Relaxed crystal structures

Mn2TiSi (I4/mmm), relaxed in r2SCAN:
{"group": "I4/mmm", "cell": {"a": 4.041, "c": 23.505}, "sites": [["Mn", "4c", 0, 0.5, 0], ["Mn", "8g", 0, 0.5, 0.1268], ["Mn", "4d", 0, 0.5, 0.25], ["Ti", "4e", 0, 0, 0.0664], ["Si", "4e", 0, 0, 0.1876], ["Ti", "4e", 0, 0, 0.3123], ["Si", "4e", 0, 0, 0.4313]]}

Mn2TiSi (P4/mmm), relaxed in r2SCAN:
{"group": "P4/mmm", "cell": {"a": 3.913, "c": 3.292}, "sites": [["Ti", "1a", 0, 0, 0], ["Si", "1c", 0.5, 0.5, 0], ["Mn", "2e", 0, 0.5, 0.5]]}

Mn2TiSi (P4/mmm), relaxed in OFR2:
{"group": "P4/mmm", "cell": {"a": 3.964, "c": 3.013}, "sites": [["Ti", "1a", 0, 0, 0], ["Si", "1c", 0.5, 0.5, 0], ["Mn", "2e", 0, 0.5, 0.5]]}
